Relaxed structures from a DFT study of interstitial W at the 90° Shockley partial in Si (Fd-3m)

They can include metastable forms and reference structures, such as a clean host or a free molecule. Learned potentials proposed many of the starting structures, and made any amorphous part.

The defect in the dipole's cell (Si576W), relaxed in r2SCAN:
577
Lattice="18.8602 -18.9094 0.0129 21.0645 18.9094 -0.0214 0 0 15.3992" pbc="T T T"
Si 19.641 -16.149 0.02
Si 21.827 -15.346 0.021
Si 15.057 -13.013 0.009
Si 21.735 -12.99 0.016
Si 17.281 -12.21 0.015
Si 23.918 -12.161 0.015
Si 10.541 -9.887 0.01
Si 17.255 -9.846 0.013
Si 23.893 -9.821 0.013
Si 19.482 -9.056 0.013
Si 19.516 -6.697 0.015
Si 26.115 -6.706 0.006
Si 8.262 -5.884 0.009
Si 15.067 -5.906 0.008
Si 21.743 -5.902 0.014
Si 28.321 -5.947 0.033
Si 34.856 -3.679 0.019
Si 15.167 -3.539 0.008
Si 21.846 -3.547 0.016
Si 3.689 -2.753 0.02
Si 17.44 -2.764 0.01
Si 24.076 -2.749 0.015
Si 17.732 -0.414 0.018
Si 24.301 -0.396 0.018
Si 1.104 0.4 0.035
Si 19.967 0.396 0.005
Si 26.531 0.406 -0.007
Si 34.573 0.374 -0.001
Si 20.244 2.746 0.012
Si 26.925 2.741 0.012
Si 33.982 2.68 0.013
Si 7.338 2.793 0.004
Si 13.739 2.893 0.02
Si 22.488 3.55 0.015
Si 29.236 3.451 0.041
Si 36.197 3.535 -0.006
Si 15.949 3.599 0.011
Si 29.325 5.84 0.016
Si 16.014 5.933 0.011
Si 22.605 5.908 0.008
Si 31.586 6.612 -0.007
Si 18.223 6.705 0.006
Si 24.846 6.692 0.011
Si 11.642 9.066 -0.008
Si 18.251 9.051 0.006
Si 24.886 9.056 0.004
Si 13.852 9.815 0.022
Si 20.457 9.849 0
Si 27.122 9.837 0.011
Si 20.429 12.204 -0.003
Si 27.103 12.211 0
Si 16.048 12.908 0.003
Si 22.636 12.999 -0.005
Si 22.546 15.357 -0.007
Si 18.134 16.131 -0.001
Si 28.335 -3.613 0.064
Si 3.365 -0.393 0.083
Si 7.634 0.43 0.073
Si 13.846 12.148 0.062
Si 30.525 -2.918 0.178
Si 13.346 0.61 0.268
Si 31.277 -0.695 0.634
Si 11.134 0.617 1.26
Si 11.722 -3.43 1.807
Si 33.403 -0.61 1.754
Si 10.573 2.868 1.763
Si 16.315 -16.153 1.934
Si 18.516 -15.346 1.942
Si 18.417 -12.991 1.937
Si 25.023 -12.955 1.926
Si 13.888 -12.267 1.935
Si 20.625 -12.198 1.938
Si 13.887 -9.874 1.929
Si 20.593 -9.843 1.936
Si 27.186 -9.813 1.91
Si 9.428 -9.051 1.938
Si 16.128 -9.07 1.94
Si 29.406 -9.09 1.929
Si 22.801 -9.041 1.939
Si 29.408 -6.77 1.938
Si 16.164 -6.694 1.944
Si 22.83 -6.691 1.939
Si 9.437 -6.644 1.927
Si 18.411 -5.913 1.943
Si 25.044 -5.906 1.933
Si 11.688 -5.831 1.869
Si 25.119 -3.553 1.947
Si 4.841 -3.528 1.949
Si 18.515 -3.55 1.948
Si 33.795 -2.907 1.939
Si 20.763 -2.754 1.943
Si 14.058 -2.707 1.912
Si 27.582 -0.423 1.892
Si 23.23 0.409 1.934
Si 37.759 0.403 1.928
Si 16.96 2.746 1.94
Si 4.076 2.764 1.936
Si 23.575 2.754 1.943
Si 32.714 3.371 1.927
Si 19.182 3.543 1.94
Si 6.227 3.612 1.908
Si 12.707 3.729 1.924
Si 32.709 5.786 1.918
Si 19.292 5.898 1.933
Si 25.96 5.897 1.939
Si 12.731 6.037 1.933
Si 14.947 6.731 1.934
Si 21.513 6.701 1.932
Si 8.341 6.773 1.865
Si 28.258 9.037 1.935
Si 14.958 9.058 1.944
Si 21.554 9.06 1.928
Si 17.161 9.83 1.936
Si 23.776 9.854 1.927
Si 17.137 12.166 1.94
Si 23.759 12.218 1.924
Si 19.322 12.985 1.925
Si 25.981 13.016 1.924
Si 19.236 15.335 1.921
Si 21.417 16.145 1.921
Si 21.118 18.504 1.936
Si 31.604 -6.007 2.011
Si 27.327 -2.779 1.975
Si 7.065 -2.704 1.957
Si 14.526 -0.378 2.013
Si 20.989 -0.399 1.952
Si 4.489 0.418 2.005
Si 16.743 0.393 1.967
Si 30.36 2.634 1.982
Si 25.855 3.531 1.956
Si 28.228 6.641 1.957
Si 31.619 -3.682 2.062
Si 6.8 -0.337 2.11
Si 29.827 0.306 2.184
Si 11.235 -0.344 3.466
Si 34.346 0.342 3.713
Si 9.465 3.686 3.699
Si 26.088 -9.065 3.843
Si 12.774 -9.038 3.846
Si 12.792 -6.638 3.825
Si 10.664 -2.652 3.755
Si 24.292 -0.4 3.845
Si 36.63 -0.418 3.8
Si 26.52 0.37 3.804
Si 33.989 2.698 3.824
Si 13.678 2.78 3.831
Si 36.21 3.529 3.832
Si 9.447 6.011 3.767
Si 31.601 6.628 3.849
Si 27.144 9.873 3.849
Si 20.423 12.193 3.849
Si 27.147 12.262 3.843
Si 22.627 12.99 3.847
Si 22.535 15.346 3.844
Si 18.131 16.139 3.843
Si 19.644 -16.145 3.869
Si 21.83 -15.34 3.871
Si 15.063 -13.015 3.855
Si 21.731 -12.99 3.864
Si 17.286 -12.216 3.862
Si 23.923 -12.191 3.86
Si 10.544 -9.877 3.86
Si 17.26 -9.851 3.861
Si 23.888 -9.848 3.859
Si 19.485 -9.062 3.862
Si 19.52 -6.702 3.863
Si 26.093 -6.738 3.855
Si 28.308 -6.034 3.856
Si 15.053 -5.876 3.867
Si 21.743 -5.904 3.864
Si 8.326 -5.805 3.861
Si 28.339 -3.727 3.862
Si 34.844 -3.631 3.887
Si 15.126 -3.499 3.875
Si 21.841 -3.549 3.867
Si 8.317 -3.39 3.854
Si 3.668 -2.76 3.866
Si 24.064 -2.753 3.867
Si 17.418 -2.749 3.876
Si 3.349 -0.4 3.878
Si 17.699 -0.398 3.941
Si 1.12 0.408 3.86
Si 13.43 0.422 3.906
Si 19.958 0.397 3.905
Si 20.249 2.748 3.869
Si 26.969 2.704 3.879
Si 7.293 2.895 3.86
Si 29.312 3.415 3.942
Si 15.895 3.543 3.858
Si 22.493 3.553 3.866
Si 29.347 5.818 3.897
Si 15.991 5.892 3.855
Si 22.613 5.915 3.857
Si 18.205 6.679 3.857
Si 24.855 6.706 3.857
Si 11.64 6.774 3.854
Si 18.243 9.026 3.856
Si 11.639 9.093 3.86
Si 24.902 9.077 3.851
Si 13.86 9.807 3.873
Si 20.446 9.838 3.853
Si 13.851 12.128 3.895
Si 16.033 12.94 3.865
Si 30.487 -2.884 3.987
Si 7.713 0.606 4.124
Si 29.926 -0.626 4.429
Si 9.912 0.609 5.127
Si 27.73 -0.602 5.535
Si 10.442 2.854 5.631
Si 11.713 -3.438 5.742
Si 33.472 -0.433 5.714
Si 37.719 0.395 5.728
Si 8.354 6.753 5.718
Si 16.3 -16.158 5.787
Si 18.508 -15.357 5.794
Si 18.412 -12.998 5.791
Si 25.021 -12.94 5.799
Si 13.939 -12.211 5.781
Si 20.621 -12.206 5.791
Si 20.587 -9.85 5.79
Si 13.914 -9.835 5.77
Si 27.193 -9.823 5.764
Si 16.149 -9.051 5.784
Si 22.796 -9.055 5.785
Si 29.399 -9.062 5.795
Si 9.428 -9.048 5.785
Si 16.181 -6.684 5.782
Si 22.821 -6.708 5.788
Si 29.401 -6.739 5.801
Si 9.436 -6.647 5.785
Si 31.611 -6.01 5.822
Si 18.425 -5.908 5.788
Si 25.032 -5.934 5.782
Si 11.683 -5.836 5.764
Si 25.103 -3.596 5.787
Si 4.828 -3.544 5.78
Si 18.53 -3.55 5.79
Si 27.319 -2.885 5.772
Si 20.777 -2.751 5.793
Si 33.72 -2.803 5.776
Si 7.038 -2.708 5.772
Si 14.018 -2.7 5.824
Si 21.06 -0.402 5.805
Si 4.338 0.413 5.823
Si 23.301 0.407 5.791
Si 16.94 2.743 5.79
Si 30.631 2.679 5.846
Si 4.078 2.776 5.785
Si 23.587 2.758 5.787
Si 19.171 3.536 5.787
Si 25.861 3.534 5.782
Si 32.858 3.503 5.777
Si 6.234 3.634 5.804
Si 12.653 3.585 5.759
Si 12.698 5.93 5.766
Si 19.287 5.893 5.783
Si 25.962 5.902 5.779
Si 32.782 5.877 5.77
Si 14.917 6.676 5.779
Si 21.509 6.695 5.78
Si 28.217 6.678 5.784
Si 14.947 9.009 5.783
Si 21.552 9.053 5.776
Si 28.252 9.061 5.774
Si 17.149 9.806 5.778
Si 23.774 9.848 5.774
Si 17.135 12.146 5.773
Si 23.754 12.209 5.769
Si 19.317 12.984 5.771
Si 25.975 13.004 5.766
Si 19.237 15.34 5.767
Si 21.421 16.149 5.77
Si 21.123 18.512 5.76
Si 31.591 -3.687 5.867
Si 6.541 -0.372 5.883
Si 16.575 0.402 5.862
Si 14.256 -0.338 5.957
Si 31.274 0.369 6.035
Si 9.819 -0.373 7.312
Si 10.414 -2.682 7.599
Si 26.785 0.34 7.565
Si 9.461 3.678 7.591
Si 9.437 6.001 7.645
Si 19.642 -16.147 7.722
Si 21.829 -15.344 7.723
Si 15.067 -13.002 7.714
Si 21.737 -12.987 7.717
Si 17.289 -12.205 7.718
Si 23.922 -12.156 7.716
Si 10.549 -9.864 7.713
Si 17.261 -9.839 7.715
Si 23.899 -9.814 7.713
Si 12.785 -9.055 7.697
Si 19.488 -9.052 7.716
Si 26.106 -9.031 7.69
Si 12.816 -6.67 7.677
Si 19.523 -6.692 7.717
Si 26.131 -6.69 7.706
Si 8.263 -5.883 7.709
Si 15.072 -5.899 7.71
Si 21.751 -5.898 7.716
Si 28.346 -5.927 7.724
Si 28.401 -3.582 7.733
Si 34.834 -3.64 7.672
Si 8.192 -3.51 7.7
Si 15.17 -3.533 7.711
Si 21.86 -3.539 7.718
Si 3.692 -2.752 7.72
Si 17.444 -2.759 7.715
Si 24.097 -2.746 7.71
Si 17.74 -0.41 7.723
Si 24.458 -0.403 7.657
Si 36.727 -0.416 7.678
Si 1.118 0.403 7.729
Si 19.982 0.395 7.712
Si 34.504 0.356 7.651
Si 20.247 2.745 7.711
Si 27.014 2.707 7.667
Si 34.01 2.697 7.711
Si 7.337 2.793 7.704
Si 13.736 2.893 7.721
Si 22.49 3.548 7.706
Si 29.319 3.467 7.692
Si 36.222 3.541 7.704
Si 15.944 3.599 7.712
Si 16.012 5.932 7.709
Si 22.606 5.907 7.704
Si 29.351 5.857 7.69
Si 31.607 6.645 7.691
Si 11.64 6.745 7.687
Si 18.221 6.705 7.707
Si 24.847 6.693 7.699
Si 18.251 9.049 7.705
Si 11.639 9.068 7.695
Si 24.887 9.058 7.699
Si 13.86 9.788 7.703
Si 27.121 9.845 7.699
Si 20.456 9.85 7.7
Si 13.853 12.109 7.708
Si 20.431 12.204 7.696
Si 27.103 12.216 7.694
Si 16.033 12.931 7.684
Si 22.637 13 7.695
Si 22.55 15.357 7.694
Si 18.126 16.13 7.686
Si 30.625 -2.88 7.834
Si 3.374 -0.393 7.781
Si 7.636 0.43 7.774
Si 13.341 0.611 7.97
Si 31.146 -0.603 8.192
Si 11.131 0.617 8.962
Si 33.293 -0.631 9.419
Si 11.722 -3.428 9.509
Si 10.572 2.868 9.464
Si 16.319 -16.152 9.645
Si 18.52 -15.344 9.648
Si 18.419 -12.989 9.642
Si 25.022 -12.955 9.627
Si 13.895 -12.258 9.638
Si 20.628 -12.195 9.641
Si 13.892 -9.866 9.631
Si 20.598 -9.839 9.638
Si 27.183 -9.814 9.613
Si 16.132 -9.065 9.642
Si 29.396 -9.085 9.633
Si 9.429 -9.045 9.64
Si 22.807 -9.035 9.64
Si 29.396 -6.762 9.643
Si 16.17 -6.689 9.645
Si 22.841 -6.684 9.64
Si 9.438 -6.64 9.63
Si 18.418 -5.908 9.644
Si 25.057 -5.895 9.633
Si 11.689 -5.828 9.571
Si 4.842 -3.53 9.649
Si 18.526 -3.544 9.649
Si 25.153 -3.542 9.639
Si 33.775 -2.914 9.613
Si 14.057 -2.705 9.614
Si 20.781 -2.75 9.643
Si 21.059 -0.399 9.632
Si 27.617 -0.419 9.629
Si 23.338 0.396 9.592
Si 37.761 0.405 9.596
Si 23.598 2.749 9.617
Si 4.077 2.764 9.637
Si 16.959 2.75 9.64
Si 32.736 3.391 9.624
Si 19.183 3.544 9.637
Si 25.875 3.517 9.596
Si 6.226 3.612 9.609
Si 12.705 3.729 9.626
Si 32.718 5.804 9.619
Si 19.292 5.898 9.631
Si 25.969 5.89 9.611
Si 12.73 6.037 9.633
Si 14.948 6.727 9.634
Si 21.513 6.7 9.629
Si 28.225 6.667 9.62
Si 8.339 6.772 9.566
Si 14.96 9.052 9.635
Si 21.554 9.06 9.627
Si 28.255 9.054 9.618
Si 17.157 9.838 9.627
Si 23.777 9.854 9.624
Si 17.132 12.179 9.62
Si 23.759 12.217 9.623
Si 19.32 12.986 9.62
Si 25.982 13.014 9.623
Si 19.226 15.335 9.614
Si 21.41 16.145 9.615
Si 21.12 18.505 9.616
Si 31.621 -6.099 9.66
Si 31.65 -3.805 9.708
Si 27.376 -2.774 9.663
Si 7.065 -2.704 9.658
Si 14.525 -0.377 9.713
Si 4.493 0.419 9.705
Si 16.741 0.396 9.666
Si 30.368 2.731 9.679
Si 6.803 -0.337 9.81
Si 29.805 0.432 9.753
Si 11.233 -0.344 11.167
Si 30.936 -0.652 11.437
Si 34.36 0.313 11.383
Si 9.465 3.686 11.399
Si 12.771 -9.042 11.548
Si 26.096 -9.046 11.545
Si 12.792 -6.64 11.527
Si 10.662 -2.651 11.457
Si 36.649 -0.413 11.468
Si 1.116 0.408 11.55
Si 26.569 0.418 11.545
Si 33.964 2.665 11.532
Si 13.679 2.781 11.531
Si 22.505 3.546 11.546
Si 36.19 3.515 11.542
Si 22.617 5.909 11.548
Si 9.447 6.01 11.467
Si 24.861 6.697 11.54
Si 18.24 9.033 11.55
Si 24.904 9.07 11.543
Si 27.144 9.868 11.547
Si 20.42 12.194 11.547
Si 27.147 12.258 11.544
Si 22.625 12.989 11.545
Si 22.529 15.345 11.541
Si 18.125 16.143 11.535
Si 19.648 -16.143 11.571
Si 21.833 -15.337 11.573
Si 15.052 -13.028 11.56
Si 21.736 -12.985 11.565
Si 17.278 -12.221 11.565
Si 23.928 -12.183 11.561
Si 10.544 -9.88 11.564
Si 17.258 -9.856 11.562
Si 23.897 -9.836 11.561
Si 19.485 -9.061 11.563
Si 19.525 -6.701 11.563
Si 26.11 -6.712 11.56
Si 28.318 -5.97 11.566
Si 15.053 -5.877 11.567
Si 21.752 -5.897 11.564
Si 8.325 -5.805 11.563
Si 28.367 -3.642 11.591
Si 34.835 -3.63 11.564
Si 15.128 -3.499 11.574
Si 21.865 -3.542 11.566
Si 8.316 -3.39 11.556
Si 30.558 -2.94 11.559
Si 3.664 -2.762 11.564
Si 17.42 -2.748 11.572
Si 24.097 -2.742 11.566
Si 3.346 -0.402 11.573
Si 17.714 -0.398 11.626
Si 24.337 -0.39 11.556
Si 13.428 0.423 11.605
Si 19.982 0.395 11.577
Si 20.258 2.747 11.558
Si 26.933 2.756 11.558
Si 7.293 2.894 11.56
Si 15.896 3.548 11.56
Si 29.228 3.518 11.595
Si 15.991 5.899 11.56
Si 29.32 5.884 11.569
Si 31.592 6.622 11.551
Si 18.205 6.684 11.554
Si 11.639 6.774 11.554
Si 11.637 9.094 11.558
Si 13.865 9.791 11.571
Si 20.446 9.839 11.552
Si 13.869 12.108 11.568
Si 16.04 12.942 11.553
Si 7.711 0.606 11.826
Si 9.911 0.609 12.828
Si 10.443 2.854 13.331
Si 11.712 -3.439 13.441
Si 37.722 0.396 13.419
Si 8.354 6.751 13.416
Si 16.297 -16.159 13.488
Si 18.506 -15.355 13.494
Si 18.413 -12.996 13.491
Si 25.021 -12.941 13.499
Si 13.885 -12.273 13.481
Si 20.623 -12.2 13.491
Si 13.887 -9.878 13.469
Si 20.594 -9.842 13.489
Si 27.191 -9.825 13.463
Si 9.425 -9.053 13.487
Si 16.128 -9.077 13.483
Si 29.396 -9.063 13.493
Si 22.804 -9.039 13.484
Si 9.434 -6.65 13.485
Si 16.17 -6.702 13.48
Si 22.838 -6.685 13.489
Si 29.377 -6.738 13.503
Si 31.613 -6.092 13.514
Si 18.417 -5.918 13.485
Si 25.053 -5.892 13.485
Si 11.681 -5.838 13.464
Si 18.527 -3.557 13.484
Si 4.825 -3.548 13.48
Si 25.157 -3.539 13.494
Si 20.777 -2.755 13.486
Si 27.376 -2.755 13.511
Si 33.833 -2.817 13.514
Si 7.034 -2.708 13.471
Si 14.018 -2.7 13.522
Si 21.046 -0.403 13.492
Si 27.597 -0.392 13.489
Si 33.613 -0.441 13.454
Si 4.329 0.411 13.523
Si 23.276 0.41 13.48
Si 30.359 2.648 13.498
Si 16.946 2.744 13.487
Si 4.079 2.775 13.485
Si 23.571 2.761 13.485
Si 32.722 3.338 13.479
Si 19.179 3.536 13.481
Si 6.234 3.634 13.503
Si 12.655 3.584 13.458
Si 25.834 3.552 13.485
Si 32.713 5.766 13.47
Si 12.7 5.929 13.464
Si 19.29 5.895 13.479
Si 25.95 5.913 13.479
Si 14.915 6.687 13.486
Si 21.515 6.691 13.475
Si 28.207 6.681 13.495
Si 14.943 9.025 13.498
Si 21.553 9.051 13.474
Si 28.247 9.061 13.481
Si 17.15 9.809 13.476
Si 23.777 9.841 13.471
Si 17.134 12.149 13.471
Si 23.753 12.204 13.467
Si 19.316 12.987 13.471
Si 25.974 12.998 13.468
Si 19.228 15.344 13.466
Si 21.414 16.149 13.466
Si 21.124 18.513 13.451
Si 31.654 -3.796 13.612
W 31.454 -1.408 13.614
Si 6.535 -0.373 13.584
Si 29.848 0.327 13.591
Si 16.582 0.402 13.551
Si 14.261 -0.338 13.651
Si 9.817 -0.374 15.012
Si 10.412 -2.683 15.298
Si 9.462 3.679 15.29
Si 9.439 6.002 15.344
Si 12.775 -9.07 15.395
Si 26.097 -9.042 15.389
Si 12.812 -6.681 15.374
Si 8.19 -3.51 15.399
Si 36.77 -0.411 15.387
Si 11.643 6.743 15.383
